Relaxed structures from a DFT study of an adatom of Cu on free-standing monolayer 2H-MoS2

They can include metastable forms and reference structures, such as a clean host or a free molecule. Learned potentials proposed many of the starting structures, and made any amorphous part.

A slab (CuMo36S72, charge +2, net moment 1 μB), relaxed in r2SCAN+rVV10:
109
Lattice="19.0338 0 0 -9.5169 16.4837 0 0 0 19" pbc="T T F"
S 9.518 1.833 7.345
S 7.93 4.577 7.344
S 11.103 4.578 7.344
S -3.174 7.322 7.345
S 0 7.316 7.348
S 3.174 7.321 7.345
S 6.346 7.323 7.344
S 9.516 7.325 7.344
S 12.687 7.324 7.344
S -4.763 10.074 7.346
S -1.588 10.072 7.343
S 1.588 10.072 7.343
S 4.762 10.073 7.345
S -3.18 12.825 7.349
S 0.001 12.823 7.343
S 3.181 12.826 7.349
S -1.588 15.571 7.346
S 1.59 15.571 7.346
S 0 1.821 7.407
S 3.171 1.829 7.374
S 6.341 1.833 7.353
S 12.694 1.834 7.353
S 15.864 1.83 7.374
S -1.588 4.567 7.364
S 1.588 4.567 7.364
S 4.759 4.573 7.353
S 14.275 4.574 7.353
S 7.934 10.074 7.353
S 11.098 10.074 7.353
S -6.355 12.824 7.364
S 6.355 12.824 7.364
S 9.517 12.821 7.374
S -7.939 15.571 7.407
S -4.767 15.575 7.365
S 4.768 15.575 7.365
S 7.94 15.572 7.407
Mo 3.186 0.01 8.941
Mo 6.35 0.002 8.908
Mo 9.518 0.002 8.899
Mo 12.686 0.003 8.908
Mo 15.849 0.01 8.94
Mo 4.765 2.75 8.919
Mo 7.933 2.748 8.901
Mo 11.102 2.749 8.901
Mo 1.603 2.753 8.94
Mo 14.27 2.751 8.918
Mo 17.432 2.754 8.94
Mo 0 5.492 8.913
Mo 3.177 5.496 8.907
Mo 6.347 5.494 8.901
Mo 9.517 5.493 8.898
Mo 12.686 5.495 8.901
Mo 15.856 5.497 8.907
Mo -1.588 8.24 8.898
Mo 1.587 8.24 8.898
Mo 4.76 8.24 8.898
Mo 7.931 8.237 8.901
Mo 11.101 8.238 8.901
Mo 14.273 8.24 8.898
Mo -3.174 10.988 8.898
Mo 0 10.989 8.895
Mo 3.174 10.989 8.898
Mo 6.345 10.982 8.907
Mo 9.516 10.981 8.918
Mo 12.688 10.982 8.908
Mo -4.76 13.737 8.914
Mo -1.586 13.738 8.899
Mo 1.588 13.738 8.899
Mo 4.761 13.737 8.914
Mo 7.933 13.718 8.94
Mo 11.101 13.718 8.94
Mo 0.001 -0.001 8.956
S -1.585 10.073 10.449
S 1.586 10.073 10.449
S 0.001 12.82 10.45
S 3.194 1.843 10.489
S 6.358 1.834 10.464
S 9.518 1.832 10.454
S 12.678 1.834 10.464
S 15.841 1.843 10.489
S 0 1.909 10.526
S -1.598 4.602 10.473
S 1.597 4.602 10.473
S 4.767 4.587 10.463
S 7.934 4.58 10.454
S 11.1 4.58 10.454
S 14.267 4.588 10.463
S -3.175 7.332 10.455
S 0 7.331 10.455
S 3.175 7.332 10.454
S 6.345 7.324 10.454
S 9.516 7.321 10.454
S 12.688 7.325 10.454
S -4.755 10.067 10.455
S 4.754 10.067 10.455
S 7.926 10.059 10.463
S 11.106 10.06 10.463
S -6.33 12.798 10.474
S -3.167 12.817 10.456
S 3.168 12.818 10.456
S 6.331 12.798 10.473
S 9.517 12.795 10.489
S -7.864 15.528 10.526
S 7.865 15.528 10.526
S -4.732 15.566 10.474
S -1.579 15.567 10.456
S 1.581 15.567 10.456
S 4.734 15.566 10.474
Cu 0 0 11.657

A slab (CuMo36S72, charge +1), relaxed in r2SCAN+rVV10:
109
Lattice="19.0338 0 0 -9.5169 16.4837 0 0 0 19" pbc="T T F"
S 0 1.825 7.411
S 3.173 1.832 7.381
S 6.344 1.834 7.362
S 9.517 1.834 7.355
S 12.691 1.834 7.363
S 15.861 1.832 7.382
S -1.589 4.571 7.373
S 1.589 4.571 7.373
S 4.761 4.576 7.362
S 7.932 4.579 7.355
S 11.103 4.579 7.355
S 14.274 4.576 7.363
S -3.173 7.323 7.355
S 0.001 7.319 7.359
S 3.174 7.324 7.356
S 6.347 7.325 7.355
S 9.517 7.325 7.355
S 12.687 7.324 7.355
S -4.76 10.072 7.355
S -1.587 10.072 7.352
S 1.588 10.072 7.353
S 4.761 10.072 7.355
S 7.934 10.073 7.363
S 11.1 10.073 7.362
S -6.352 12.821 7.371
S -3.177 12.823 7.357
S 0.001 12.821 7.352
S 3.178 12.823 7.358
S 6.353 12.821 7.372
S 9.517 12.819 7.381
S -7.936 15.571 7.41
S -4.763 15.574 7.371
S -1.586 15.57 7.354
S 1.588 15.57 7.355
S 4.763 15.574 7.373
S 7.936 15.571 7.411
Mo 3.188 0.01 8.946
Mo 6.352 0.002 8.918
Mo 9.517 0.002 8.91
Mo 12.683 0.002 8.919
Mo 15.846 0.01 8.947
Mo 7.934 2.749 8.913
Mo 11.101 2.749 8.914
Mo 1.603 2.755 8.947
Mo 4.766 2.751 8.928
Mo 14.269 2.751 8.929
Mo 17.431 2.755 8.947
Mo 0 5.494 8.924
Mo 3.178 5.499 8.919
Mo 6.348 5.495 8.914
Mo 9.517 5.494 8.912
Mo 12.686 5.495 8.914
Mo 15.857 5.498 8.919
Mo -1.587 8.241 8.911
Mo 1.588 8.241 8.911
Mo 4.761 8.241 8.911
Mo 7.932 8.238 8.914
Mo 11.103 8.238 8.914
Mo 14.274 8.24 8.911
Mo -3.172 10.988 8.91
Mo 0.001 10.989 8.907
Mo 3.173 10.988 8.911
Mo 6.344 10.982 8.919
Mo 9.518 10.981 8.928
Mo 12.691 10.982 8.918
Mo -4.758 13.736 8.922
Mo -1.585 13.737 8.91
Mo 1.586 13.737 8.91
Mo 4.759 13.736 8.924
Mo 7.933 13.718 8.947
Mo 11.102 13.718 8.946
Mo 0 0 8.956
S 3.194 1.843 10.497
S 6.358 1.834 10.476
S 9.517 1.832 10.469
S 12.676 1.834 10.477
S 15.841 1.843 10.498
S 0.001 1.908 10.53
S -1.597 4.602 10.484
S 1.598 4.602 10.484
S 4.768 4.588 10.476
S 7.934 4.58 10.47
S 11.1 4.58 10.47
S 14.267 4.588 10.477
S -3.174 7.333 10.47
S 0 7.333 10.471
S 3.175 7.333 10.47
S 6.346 7.325 10.469
S 9.517 7.322 10.47
S 12.689 7.326 10.469
S -4.753 10.067 10.469
S -1.585 10.074 10.465
S 1.585 10.074 10.465
S 4.754 10.067 10.47
S 7.927 10.061 10.477
S 11.108 10.061 10.476
S -6.329 12.798 10.483
S -3.166 12.817 10.469
S 0 12.819 10.465
S 3.167 12.817 10.47
S 6.33 12.798 10.484
S 9.518 12.797 10.497
S -7.863 15.529 10.529
S 7.864 15.529 10.53
S -4.731 15.565 10.483
S -1.579 15.566 10.469
S 1.579 15.566 10.469
S 4.732 15.565 10.484
Cu 0.001 -0.002 11.648

A slab (CuMo36S72, charge +1), relaxed in r2SCAN+rVV10:
109
Lattice="19.0338 0 0 -9.5169 16.4837 0 0 0 19" pbc="T T F"
S 3.178 1.829 7.338
S 6.347 1.831 7.326
S 9.518 1.831 7.32
S 12.689 1.832 7.324
S 15.858 1.83 7.337
S -1.586 4.573 7.33
S 1.587 4.572 7.331
S 4.76 4.578 7.324
S 7.932 4.577 7.32
S 11.103 4.578 7.32
S 14.275 4.579 7.323
S -3.173 7.326 7.324
S 0 7.324 7.325
S 3.173 7.325 7.324
S 6.345 7.323 7.323
S 9.517 7.323 7.324
S 12.689 7.325 7.323
S -4.764 10.077 7.33
S -1.588 10.075 7.325
S 1.588 10.075 7.324
S 4.764 10.076 7.33
S 7.934 10.068 7.336
S 11.098 10.069 7.337
S -3.178 12.824 7.331
S 0 12.822 7.324
S 3.178 12.824 7.33
S 6.355 12.826 7.348
S -4.758 15.573 7.339
S -1.585 15.568 7.324
S 1.586 15.568 7.323
S 4.759 15.573 7.337
S 0.001 1.819 7.35
S -6.356 12.827 7.351
S 9.517 12.816 7.377
S -7.927 15.57 7.378
S 7.928 15.57 7.377
Mo 0.001 0.011 8.925
Mo 3.197 0.015 8.909
Mo 6.354 0.002 8.887
Mo 9.518 0.001 8.879
Mo 12.682 0.003 8.885
Mo 15.838 0.015 8.907
Mo -1.588 2.748 8.896
Mo 1.59 2.748 8.896
Mo 7.934 2.747 8.878
Mo 11.102 2.748 8.878
Mo 4.767 2.752 8.886
Mo 14.27 2.753 8.885
Mo -3.174 5.495 8.881
Mo 0.001 5.494 8.884
Mo 3.175 5.494 8.882
Mo 6.347 5.492 8.878
Mo 9.518 5.49 8.878
Mo 12.688 5.494 8.878
Mo -1.587 8.242 8.88
Mo 1.587 8.242 8.88
Mo 4.76 8.239 8.881
Mo 7.929 8.231 8.884
Mo 11.104 8.232 8.885
Mo 14.274 8.24 8.881
Mo -3.174 10.99 8.884
Mo 0 10.99 8.88
Mo 3.173 10.989 8.884
Mo 6.346 10.985 8.895
Mo 9.516 10.959 8.907
Mo 12.687 10.986 8.895
Mo -7.922 13.731 8.924
Mo -4.757 13.738 8.896
Mo -1.585 13.738 8.882
Mo 1.585 13.738 8.882
Mo 4.757 13.739 8.895
Mo 7.921 13.73 8.923
S 6.356 1.837 10.441
S 9.519 1.832 10.435
S 12.681 1.837 10.439
S -1.589 4.587 10.442
S 1.59 4.587 10.443
S 4.765 4.585 10.439
S 7.933 4.577 10.435
S 11.102 4.577 10.434
S 14.271 4.586 10.438
S -3.172 7.327 10.437
S 0 7.328 10.437
S 3.172 7.326 10.437
S 6.342 7.317 10.438
S 9.517 7.313 10.439
S 12.692 7.319 10.438
S -4.754 10.067 10.442
S -1.585 10.073 10.437
S 1.585 10.073 10.437
S 4.754 10.067 10.442
S -3.165 12.819 10.443
S 0 12.82 10.438
S 3.165 12.819 10.442
S -1.577 15.569 10.439
S 1.58 15.569 10.439
S 0.001 1.852 10.463
S 3.191 1.854 10.452
S 15.845 1.854 10.451
S 7.92 10.045 10.45
S 11.112 10.046 10.45
S -6.328 12.81 10.462
S 6.327 12.809 10.461
S 9.516 12.773 10.491
S -7.89 15.591 10.493
S -4.73 15.571 10.452
S 4.732 15.572 10.45
S 7.889 15.59 10.491
Cu 9.516 14.654 11.68

A slab (CuMo36S72, net moment 1 μB), relaxed in r2SCAN+rVV10:
109
Lattice="19.0338 0 0 -9.5169 16.4837 0 0 0 19" pbc="T T F"
S 3.176 1.831 7.341
S 6.346 1.832 7.333
S 9.518 1.831 7.329
S 12.691 1.833 7.333
S 15.861 1.834 7.341
S -1.587 4.575 7.339
S 1.589 4.573 7.338
S 4.76 4.577 7.332
S 7.932 4.578 7.329
S 11.103 4.578 7.329
S 14.274 4.579 7.332
S -3.172 7.327 7.33
S 0 7.324 7.332
S 3.172 7.326 7.33
S 6.345 7.325 7.329
S 9.517 7.324 7.329
S 12.688 7.326 7.329
S -4.759 10.073 7.331
S -1.586 10.074 7.33
S 1.586 10.073 7.33
S 4.758 10.073 7.33
S 7.932 10.071 7.332
S 11.101 10.071 7.333
S -6.35 12.821 7.339
S -3.175 12.822 7.333
S 0 12.821 7.33
S 3.175 12.822 7.332
S 6.35 12.821 7.338
S 9.517 12.816 7.341
S -4.761 15.571 7.339
S -1.585 15.567 7.331
S 1.587 15.567 7.33
S 4.764 15.572 7.338
S 0.001 1.827 7.362
S -7.935 15.569 7.363
S 7.937 15.571 7.362
Mo 0.001 0.001 8.91
Mo 3.185 0.015 8.903
Mo 6.35 -0.001 8.889
Mo 9.518 0 8.886
Mo 12.686 0 8.888
Mo 15.852 0.016 8.902
Mo 1.608 2.749 8.902
Mo 4.764 2.748 8.893
Mo 7.934 2.747 8.886
Mo 11.102 2.748 8.885
Mo 14.273 2.751 8.893
Mo 17.429 2.75 8.903
Mo -3.175 5.499 8.888
Mo 0.001 5.496 8.892
Mo 3.176 5.498 8.888
Mo 6.347 5.495 8.885
Mo 9.517 5.493 8.884
Mo 12.687 5.496 8.886
Mo -4.76 8.241 8.886
Mo -1.586 8.243 8.886
Mo 1.586 8.243 8.886
Mo 4.759 8.241 8.885
Mo 7.93 8.238 8.885
Mo 11.102 8.238 8.886
Mo -3.172 10.989 8.887
Mo 0 10.989 8.886
Mo 3.171 10.989 8.886
Mo 6.342 10.984 8.888
Mo 9.516 10.983 8.893
Mo 12.69 10.984 8.889
Mo -4.758 13.735 8.894
Mo -1.585 13.735 8.887
Mo 1.586 13.736 8.886
Mo 4.758 13.736 8.892
Mo 7.939 13.718 8.901
Mo 11.095 13.717 8.903
S 6.354 1.832 10.444
S 9.518 1.831 10.442
S 12.683 1.833 10.444
S -1.592 4.593 10.448
S 1.593 4.592 10.448
S 4.765 4.584 10.444
S 7.933 4.579 10.441
S 11.102 4.579 10.441
S 14.27 4.585 10.444
S -3.174 7.33 10.442
S 0 7.33 10.443
S 3.174 7.329 10.442
S 6.345 7.325 10.441
S 9.516 7.322 10.441
S 12.688 7.325 10.442
S -4.757 10.07 10.443
S -1.586 10.074 10.442
S 1.586 10.074 10.442
S 4.756 10.07 10.442
S 7.927 10.064 10.444
S 11.104 10.064 10.445
S -6.337 12.807 10.449
S -3.169 12.818 10.444
S 0.001 12.82 10.442
S 3.17 12.819 10.443
S 6.336 12.808 10.447
S -4.743 15.566 10.449
S -1.582 15.567 10.443
S 1.584 15.567 10.442
S 4.746 15.567 10.447
S 3.192 1.841 10.463
S 15.844 1.843 10.462
S 0.002 1.888 10.502
S 9.516 12.798 10.463
S -7.883 15.539 10.502
S 7.884 15.54 10.501
Cu 0.001 0 11.671

A slab (CuMo36S72, net moment 1 μB), relaxed in r2SCAN+rVV10:
109
Lattice="19.0338 0 0 -9.5169 16.4837 0 0 0 19" pbc="T T F"
S 0.001 1.816 7.288
S 3.174 1.831 7.267
S 6.346 1.831 7.26
S 9.518 1.83 7.258
S 12.69 1.832 7.26
S 15.861 1.832 7.267
S -1.584 4.573 7.269
S 1.585 4.572 7.269
S 4.758 4.579 7.259
S 7.931 4.577 7.257
S 11.104 4.578 7.257
S 14.277 4.58 7.26
S -3.171 7.327 7.264
S 0 7.325 7.265
S 3.172 7.326 7.263
S 6.343 7.325 7.259
S 9.517 7.324 7.259
S 12.692 7.326 7.26
S -4.763 10.078 7.269
S -1.588 10.074 7.266
S 1.587 10.074 7.265
S 4.763 10.078 7.268
S 7.931 10.071 7.264
S 11.103 10.071 7.265
S -6.358 12.828 7.289
S -3.179 12.822 7.27
S 0 12.82 7.264
S 3.179 12.822 7.268
S 6.358 12.828 7.286
S 9.517 12.828 7.303
S -7.938 15.564 7.304
S -4.757 15.568 7.267
S -1.585 15.566 7.261
S 1.586 15.566 7.26
S 4.759 15.569 7.266
S 7.939 15.564 7.303
Mo 3.189 0.008 8.822
Mo 6.351 0.001 8.818
Mo 9.518 0 8.815
Mo 12.684 0.001 8.817
Mo 15.847 0.009 8.821
Mo 1.591 2.745 8.831
Mo 7.933 2.747 8.814
Mo 11.102 2.747 8.814
Mo 17.445 2.745 8.831
Mo 4.763 2.751 8.818
Mo 14.272 2.752 8.818
Mo -3.173 5.495 8.82
Mo 0.001 5.495 8.823
Mo 3.174 5.494 8.819
Mo 6.346 5.493 8.814
Mo 9.517 5.492 8.813
Mo 12.689 5.494 8.815
Mo -4.759 8.241 8.82
Mo -1.586 8.242 8.821
Mo 1.586 8.242 8.82
Mo 4.759 8.24 8.818
Mo 7.929 8.235 8.816
Mo 11.105 8.235 8.817
Mo -3.173 10.989 8.824
Mo 0 10.989 8.82
Mo 3.173 10.989 8.822
Mo 6.349 10.986 8.829
Mo 9.517 10.969 8.819
Mo 12.684 10.986 8.831
Mo -4.759 13.741 8.832
Mo -1.586 13.736 8.82
Mo 1.586 13.737 8.819
Mo 4.759 13.741 8.83
Mo 0 0.001 8.866
Mo -7.931 13.736 8.866
Mo 7.93 13.736 8.865
S 0.001 1.849 10.4
S 3.188 1.841 10.383
S 6.351 1.834 10.371
S 9.518 1.833 10.37
S 12.685 1.834 10.371
S 15.848 1.842 10.383
S -1.588 4.583 10.379
S 1.59 4.582 10.379
S 4.763 4.581 10.373
S 7.933 4.577 10.37
S 11.102 4.577 10.37
S 14.272 4.582 10.374
S -3.173 7.326 10.375
S 0.001 7.327 10.377
S 3.173 7.326 10.374
S 6.344 7.321 10.373
S 9.517 7.319 10.37
S 12.69 7.321 10.374
S -4.757 10.069 10.379
S -1.585 10.073 10.378
S 1.585 10.072 10.377
S 4.758 10.069 10.377
S 7.929 10.055 10.381
S 11.103 10.055 10.382
S -6.33 12.811 10.399
S -3.168 12.821 10.38
S 0.001 12.821 10.375
S 3.169 12.821 10.378
S 6.33 12.811 10.398
S 9.516 12.798 10.446
S -7.912 15.579 10.448
S -4.742 15.575 10.384
S -1.581 15.569 10.374
S 1.583 15.569 10.374
S 4.744 15.575 10.382
S 7.912 15.579 10.447
Cu 9.516 14.653 11.743

A slab (CuMo36S72, charge +1), relaxed in HSE06:
109
Lattice="18.902 0 0 -9.451 16.3696 0 0 0 19" pbc="T T F"
S 3.15 1.819 7.329
S 6.299 1.821 7.308
S 9.451 1.821 7.3
S 12.604 1.821 7.308
S 15.752 1.819 7.329
S -1.577 4.539 7.32
S 1.578 4.539 7.32
S 4.727 4.544 7.309
S 7.877 4.547 7.3
S 11.026 4.547 7.3
S 14.176 4.544 7.309
S -3.151 7.273 7.302
S 0.001 7.268 7.305
S 3.152 7.273 7.301
S 6.303 7.274 7.3
S 9.452 7.275 7.3
S 12.6 7.274 7.3
S -4.728 10.003 7.301
S -1.576 10.002 7.298
S 1.577 10.002 7.298
S 4.729 10.003 7.301
S 7.879 10.004 7.309
S 11.024 10.004 7.309
S -6.308 12.733 7.32
S -3.156 12.735 7.304
S 0.001 12.733 7.298
S 3.157 12.735 7.304
S 6.309 12.733 7.32
S 9.452 12.732 7.329
S -4.731 15.466 7.32
S -1.576 15.462 7.301
S 1.577 15.462 7.301
S 4.731 15.466 7.32
S 0 1.81 7.361
S -7.883 15.464 7.361
S 7.884 15.464 7.361
Mo 9.451 0.001 8.848
Mo 9.451 5.456 8.848
Mo -4.726 8.184 8.849
Mo -1.576 8.184 8.849
Mo 1.577 8.184 8.849
Mo 4.727 8.184 8.848
Mo -3.15 10.912 8.848
Mo 0.001 10.913 8.845
Mo 3.151 10.912 8.848
Mo -1.574 13.642 8.848
Mo 1.575 13.642 8.848
Mo 0 0 8.907
Mo 3.166 0.009 8.887
Mo 6.307 0.002 8.857
Mo 12.595 0.002 8.857
Mo 15.737 0.009 8.887
Mo 1.591 2.736 8.887
Mo 4.732 2.732 8.867
Mo 7.879 2.73 8.851
Mo 11.024 2.73 8.851
Mo 14.17 2.732 8.867
Mo 17.312 2.736 8.887
Mo 0 5.456 8.863
Mo 3.156 5.461 8.857
Mo 6.304 5.457 8.851
Mo 12.599 5.457 8.851
Mo 15.747 5.461 8.857
Mo 7.877 8.181 8.851
Mo 11.026 8.181 8.851
Mo -6.299 10.906 8.857
Mo 6.3 10.906 8.857
Mo 9.452 10.905 8.867
Mo -4.725 13.641 8.862
Mo 4.726 13.641 8.862
Mo 7.877 13.624 8.887
Mo 11.026 13.624 8.887
S 3.173 1.831 10.428
S 6.315 1.821 10.406
S 9.451 1.819 10.398
S 12.588 1.821 10.406
S 15.73 1.831 10.428
S 7.88 4.549 10.398
S 11.023 4.549 10.398
S -1.586 4.571 10.415
S 1.587 4.571 10.415
S 4.735 4.557 10.406
S 14.168 4.557 10.406
S -3.152 7.283 10.4
S 0.001 7.283 10.401
S 3.153 7.283 10.4
S 6.302 7.275 10.398
S 9.452 7.271 10.398
S 12.601 7.275 10.398
S -4.72 9.997 10.399
S -1.573 10.004 10.395
S 1.574 10.004 10.395
S 4.721 9.997 10.399
S 7.872 9.99 10.406
S 11.031 9.99 10.406
S -6.284 12.71 10.415
S -3.143 12.728 10.4
S 0.001 12.73 10.395
S 3.144 12.728 10.4
S 6.286 12.71 10.415
S 9.452 12.706 10.428
S -4.698 15.458 10.415
S -1.567 15.458 10.399
S 1.568 15.458 10.399
S 4.699 15.457 10.415
S 0 1.889 10.454
S -7.814 15.425 10.454
S 7.815 15.425 10.454
Cu 0 -0.001 11.702

A slab (CuMo36S72, net moment 1 μB), relaxed in HSE06:
109
Lattice="18.902 0 0 -9.451 16.3696 0 0 0 19" pbc="T T F"
S 0 1.816 7.329
S 3.155 1.821 7.303
S 6.301 1.819 7.29
S 9.451 1.819 7.283
S 12.602 1.819 7.29
S 15.748 1.821 7.303
S -1.577 4.542 7.299
S 1.578 4.542 7.299
S 4.726 4.547 7.29
S 7.876 4.547 7.283
S 11.027 4.547 7.282
S 14.177 4.547 7.29
S -3.149 7.275 7.285
S 0.001 7.271 7.288
S 3.15 7.276 7.285
S 6.301 7.275 7.283
S 9.452 7.276 7.283
S 12.602 7.275 7.283
S -4.724 10.004 7.285
S -1.575 10.003 7.283
S 1.576 10.003 7.283
S 4.726 10.004 7.285
S 7.877 10.004 7.29
S 11.026 10.004 7.29
S -6.305 12.732 7.299
S -3.153 12.734 7.288
S 0.001 12.732 7.283
S 3.154 12.734 7.288
S 6.307 12.732 7.299
S 9.452 12.728 7.304
S -7.877 15.462 7.329
S -4.728 15.464 7.299
S -1.575 15.46 7.285
S 1.576 15.46 7.285
S 4.729 15.464 7.299
S 7.878 15.461 7.329
Mo 6.308 -0.001 8.838
Mo 9.451 0 8.831
Mo 12.595 -0.001 8.838
Mo 4.733 2.732 8.844
Mo 7.879 2.73 8.832
Mo 11.023 2.73 8.832
Mo 14.17 2.732 8.844
Mo -3.152 5.463 8.838
Mo 0.001 5.459 8.844
Mo 3.153 5.463 8.838
Mo 6.304 5.459 8.832
Mo 9.452 5.457 8.829
Mo 12.599 5.458 8.832
Mo -4.725 8.185 8.832
Mo -1.575 8.186 8.833
Mo 1.576 8.186 8.833
Mo 4.726 8.185 8.832
Mo 7.876 8.181 8.832
Mo 11.027 8.181 8.832
Mo -6.295 10.908 8.838
Mo -3.148 10.912 8.832
Mo 0.001 10.913 8.83
Mo 3.149 10.912 8.833
Mo 6.297 10.908 8.838
Mo 9.452 10.906 8.844
Mo -4.723 13.64 8.844
Mo -1.573 13.64 8.832
Mo 1.574 13.64 8.832
Mo 4.724 13.64 8.844
Mo 0 0 8.87
Mo 3.171 0.019 8.858
Mo 15.732 0.019 8.857
Mo 1.602 2.736 8.858
Mo 17.3 2.736 8.858
Mo 7.883 13.615 8.858
Mo 11.02 13.614 8.858
S 3.176 1.833 10.407
S 6.313 1.82 10.384
S 9.451 1.819 10.379
S 12.59 1.82 10.384
S 15.727 1.833 10.407
S 0 1.875 10.437
S 7.879 4.549 10.378
S 11.024 4.548 10.378
S -1.583 4.565 10.392
S 1.584 4.565 10.392
S 4.733 4.557 10.385
S 14.17 4.556 10.384
S -3.151 7.282 10.382
S 0.001 7.283 10.383
S 3.152 7.282 10.382
S 6.302 7.275 10.379
S 9.452 7.272 10.378
S 12.602 7.275 10.379
S -4.72 9.999 10.382
S -1.573 10.004 10.379
S 1.574 10.004 10.379
S 4.721 9.999 10.382
S 7.872 9.993 10.385
S 11.032 9.992 10.385
S -6.289 12.716 10.392
S -3.143 12.728 10.383
S 0.001 12.73 10.379
S 3.144 12.728 10.383
S 6.29 12.716 10.392
S 9.452 12.703 10.407
S -7.826 15.432 10.437
S 7.827 15.433 10.437
S -4.705 15.459 10.392
S -1.568 15.458 10.382
S 1.569 15.458 10.382
S 4.706 15.459 10.392
Cu 0.001 0 11.718

A slab (CuMo36S72, net moment 1 μB), relaxed in HSE06:
109
Lattice="18.902 0 0 -9.451 16.3696 0 0 0 19" pbc="T T F"
S 0 1.809 7.182
S 3.151 1.816 7.168
S 6.3 1.819 7.16
S 9.451 1.819 7.157
S 12.602 1.819 7.161
S 15.75 1.816 7.168
S -1.574 4.541 7.168
S 1.574 4.541 7.168
S 4.724 4.547 7.16
S 7.875 4.547 7.157
S 11.027 4.547 7.157
S 14.178 4.547 7.16
S -3.15 7.276 7.162
S 0 7.274 7.164
S 3.15 7.276 7.162
S 6.3 7.276 7.16
S 9.451 7.276 7.16
S 12.602 7.276 7.16
S -4.73 10.008 7.168
S -1.577 10.004 7.164
S 1.576 10.004 7.164
S 4.73 10.008 7.168
S 7.879 10.004 7.167
S 11.024 10.004 7.168
S -6.309 12.737 7.182
S -3.156 12.734 7.168
S 0 12.732 7.162
S 3.156 12.734 7.168
S 6.309 12.737 7.182
S 9.451 12.739 7.191
S -7.881 15.457 7.191
S -4.727 15.462 7.168
S -1.575 15.459 7.16
S 1.575 15.459 7.16
S 4.727 15.463 7.168
S 7.881 15.457 7.191
Mo 3.159 0.005 8.715
Mo 6.305 0.001 8.71
Mo 9.451 0.001 8.707
Mo 12.597 0.001 8.71
Mo 15.743 0.005 8.715
Mo 1.579 2.726 8.721
Mo 4.729 2.731 8.71
Mo 7.877 2.729 8.705
Mo 11.025 2.729 8.705
Mo 14.173 2.731 8.71
Mo 17.323 2.726 8.721
Mo -3.151 5.457 8.71
Mo 0 5.456 8.713
Mo 3.151 5.457 8.71
Mo 6.301 5.456 8.707
Mo 9.451 5.455 8.705
Mo 12.601 5.456 8.707
Mo -4.726 8.184 8.71
Mo -1.575 8.185 8.711
Mo 1.575 8.185 8.711
Mo 4.726 8.184 8.71
Mo 7.875 8.181 8.71
Mo 11.027 8.181 8.71
Mo -3.151 10.913 8.714
Mo 0 10.913 8.711
Mo 3.15 10.913 8.713
Mo 6.305 10.911 8.72
Mo 9.451 10.903 8.715
Mo 12.597 10.911 8.721
Mo -7.877 13.642 8.745
Mo -4.725 13.646 8.721
Mo -1.575 13.642 8.71
Mo 1.575 13.642 8.71
Mo 4.726 13.646 8.721
Mo 7.877 13.642 8.745
Mo -9.451 16.368 8.745
S 0 1.833 10.276
S 3.161 1.826 10.267
S 6.306 1.822 10.255
S 9.451 1.82 10.254
S 12.596 1.822 10.256
S 15.741 1.826 10.267
S 4.728 4.55 10.257
S 7.877 4.547 10.253
S 11.025 4.546 10.254
S 14.174 4.55 10.257
S -1.578 4.55 10.261
S 1.578 4.55 10.261
S -3.15 7.275 10.258
S 0 7.277 10.259
S 3.15 7.275 10.258
S 6.3 7.272 10.257
S 9.451 7.27 10.255
S 12.602 7.272 10.257
S -4.724 10 10.261
S -1.574 10.003 10.259
S 1.574 10.003 10.259
S 4.724 10 10.261
S 7.875 9.991 10.266
S 11.027 9.99 10.267
S -6.288 12.725 10.276
S -3.146 12.733 10.261
S 0 12.732 10.258
S 3.146 12.733 10.261
S 6.288 12.725 10.276
S 9.451 12.736 10.313
S -7.879 15.459 10.313
S -4.714 15.466 10.267
S -1.572 15.461 10.257
S 1.572 15.461 10.257
S 4.714 15.466 10.267
S 7.879 15.458 10.313
Cu 9.453 14.549 11.843
